Relaxed crystal structures

RbAg(IO3)4 (P1), relaxed in r2SCAN:
{"group": "P1", "cell": {"a": 5.877, "b": 7.346, "c": 8.107, "alpha": 104.84, "beta": 91.32, "gamma": 113.43}, "sites": [["Rb", "1a", 0, 0.005, 0.985], ["Ag", "1a", 0.2145, 0.0011, 0.4851], ["I", "1a", 0.3112, 0.658, 0.1766], ["I", "1a", 0.293, 0.6804, 0.6829], ["I", "1a", 0.6122, 0.3556, 0.8392], ["I", "1a", 0.6777, 0.3148, 0.338], ["O", "1a", 0.0424, 0.4143, 0.1395], ["O", "1a", 0.0652, 0.7595, 0.5808], ["O", "1a", 0.1205, 0.812, 0.2456], ["O", "1a", 0.1353, 0.6503, 0.8704], ["O", "1a", 0.286, 0.1974, 0.7214], ["O", "1a", 0.347, 0.2429, 0.3873], ["O", "1a", 0.4611, 0.6917, 0.3852], ["O", "1a", 0.505, 0.3691, 0.0479], ["O", "1a", 0.5388, 0.9355, 0.7677], ["O", "1a", 0.6209, 0.5972, 0.8223], ["O", "1a", 0.6432, 0.0662, 0.2077], ["O", "1a", 0.8127, 0.3156, 0.5417]]}

CsAu(IO3)4 (C2), relaxed in r2SCAN:
{"group": "C2", "cell": {"a": 13.443, "b": 5.979, "c": 8.234, "beta": 103.51}, "sites": [["Cs", "2b", 0, 0.762, 0.5], ["Au", "2a", 0, -0.0086, 0], ["I", "4c", 0.829, 0.2457, 0.7003], ["I", "4c", 0.8342, 0.2291, 0.1966], ["O", "4c", 0.7104, 0.095, 0.6685], ["O", "4c", 0.8799, 0.9676, 0.1033], ["O", "4c", 0.9055, 0.9827, 0.7739], ["O", "4c", 0.8106, 0.0839, 0.3785], ["O", "4c", 0.8434, 0.3814, 0.8996], ["O", "4c", 0.9577, 0.3468, 0.2796]]}

KAu(BrO3)4 (P1), relaxed in r2SCAN:
{"group": "P1", "cell": {"a": 5.787, "b": 7.319, "c": 8.156, "alpha": 105.48, "beta": 96.05, "gamma": 111.58}, "sites": [["K", "1a", 0, 0.005, 0.985], ["Au", "1a", 0.2384, 0.0019, 0.4656], ["Br", "1a", 0.2952, 0.6325, 0.1721], ["Br", "1a", 0.3031, 0.7152, 0.6866], ["Br", "1a", 0.5879, 0.3529, 0.8455], ["Br", "1a", 0.6944, 0.2835, 0.3394], ["O", "1a", 0.043, 0.411, 0.1046], ["O", "1a", 0.0806, 0.7758, 0.5645], ["O", "1a", 0.1321, 0.7993, 0.2262], ["O", "1a", 0.1786, 0.7092, 0.8558], ["O", "1a", 0.2861, 0.2094, 0.6958], ["O", "1a", 0.3729, 0.2247, 0.3585], ["O", "1a", 0.4516, 0.6605, 0.3612], ["O", "1a", 0.4887, 0.3244, 0.0213], ["O", "1a", 0.5618, 0.9317, 0.7451], ["O", "1a", 0.6334, 0.5893, 0.8554], ["O", "1a", 0.6856, 0.0627, 0.218], ["O", "1a", 0.8392, 0.3222, 0.5366]]}
